Relaxed structures: CdS0.375Se0.625/CdSe0.6875Te0.3125 on GaSb(001)

Each layer is strained to the substrate's lattice, and an alloy is one quasirandom cell.

A superlattice of the two layers (Cd48S11Se31Te6), relaxed in r2SCAN:
96
Lattice="8.6394 0 0 0 8.6394 0 0 0 36.9297" pbc="T T T"
Cd 4.249 0.001 0.707
Cd 0.089 4.324 0.805
Cd 4.231 4.318 0.758
Cd 0.071 8.637 0.757
S 2.178 0.009 2.223
Se 6.463 0.01 2.186
Se 6.464 4.31 2.205
S 2.177 4.311 2.275
Cd 2.214 6.494 3.629
Cd 2.169 2.145 3.668
Cd 6.475 2.155 3.746
Cd 6.426 6.485 3.709
S 0.021 2.156 5.095
S 4.302 2.157 5.108
Se 0.02 6.483 5.137
S 4.299 6.483 5.123
Cd 4.317 0.005 6.512
Cd 4.317 4.315 6.508
Cd 0.002 0.076 6.584
Cd 0.003 4.244 6.578
Se 2.182 0.026 8.084
Se 6.457 0.026 8.089
Se 2.182 4.295 8.084
Se 6.458 4.295 8.09
Cd 2.16 6.481 9.578
Cd 6.48 6.482 9.604
Cd 2.225 2.159 9.653
Cd 6.417 2.159 9.679
Se 0.015 2.152 11.133
S 4.307 2.153 11.135
Se 0.014 6.488 11.139
Se 4.307 6.488 11.138
Cd 4.262 0.065 12.617
Cd 4.273 4.256 12.589
Cd 0.064 0.004 12.693
Cd 0.053 4.317 12.666
S 2.188 0.024 14.125
Se 6.458 0.026 14.124
S 2.188 4.295 14.073
Se 6.457 4.294 14.102
Cd 2.171 2.186 15.534
Cd 2.234 6.455 15.453
Cd 6.401 6.473 15.603
Cd 6.47 2.168 15.685
S 0.046 2.194 16.992
S 4.274 2.189 17.013
Se 0.044 6.448 16.969
S 4.269 6.447 17.006
Cd 0.091 0.054 18.386
Cd 4.23 8.636 18.351
Cd 0.018 4.269 18.509
Cd 4.301 4.319 18.468
Se 2.172 0.001 20.014
Te 6.469 -0.001 20.019
Se 6.466 4.315 20.03
Se 2.172 4.316 20.062
Cd 2.173 2.137 21.578
Cd 2.171 6.499 21.579
Cd 6.465 2.241 21.684
Cd 6.465 6.392 21.685
Se 0.033 2.144 23.157
Se 4.284 2.144 23.188
Se 0.032 6.493 23.165
Se 4.283 6.491 23.207
Cd 0.002 0.001 24.744
Cd 0.089 4.317 24.668
Cd 4.223 4.304 24.713
Cd 4.317 0.013 24.786
Se 2.141 0.026 26.332
Se 6.497 0.035 26.325
Se 2.138 4.288 26.335
Te 6.494 4.295 26.343
Cd 2.159 6.471 27.831
Cd 2.084 2.164 27.939
Cd 6.474 6.585 27.945
Cd 6.573 2.067 28.051
Se 0.043 2.172 29.659
Te 4.291 2.164 29.668
Te 0.034 6.474 29.654
Te 4.281 6.467 29.664
Cd 0.1 0.089 31.293
Cd 8.626 4.239 31.355
Cd 4.209 8.634 31.413
Cd 4.338 4.315 31.468
Se 2.118 0.013 33.013
Te 6.509 0.011 32.997
Se 2.13 4.307 32.953
Se 6.513 4.305 32.996
Cd 2.144 2.181 34.541
Cd 2.134 6.459 34.517
Cd 6.494 2.244 34.676
Cd 6.501 6.392 34.651
Se 4.274 2.182 36.124
Se 4.274 6.458 36.109
Se 0.047 2.181 36.17
Se 0.045 6.459 36.161
